Relaxed surfaces of Bi2Hf4N2Ga (P63/mmc)

Miller indices refer to the conventional cell with roughly a = 3.3 Å, c = 33.1 Å. A slab's termination, or an adsorbate's site, needn't be the most stable one. Unless it was free, the lattice is the bulk crystal's, which may come from another functional.

A (0001) slab (4 Bi, 2 Ga, 8 Hf and 4 N atoms), relaxed in r2SCAN:
18
Lattice="3.2861 0 0 -1.643 2.8458 0 0 0 47.2998" pbc="T T F"
Bi 1.643 0.949 7.464
Hf 0 1.897 9.96
N 0 0 11.183
Hf 1.643 0.949 12.418
Ga 0 1.897 14.576
Hf 1.643 0.949 16.733
N 0 0 17.968
Hf 0 1.897 19.19
Bi 1.643 0.949 21.693
Bi 0 1.897 25.607
Hf 1.643 0.949 28.11
N 0 0 29.332
Hf 0 1.897 30.567
Ga 1.643 0.949 32.724
Hf 0 1.897 34.882
N 0 0 36.117
Hf 1.643 0.949 37.34
Bi 0 1.897 39.836
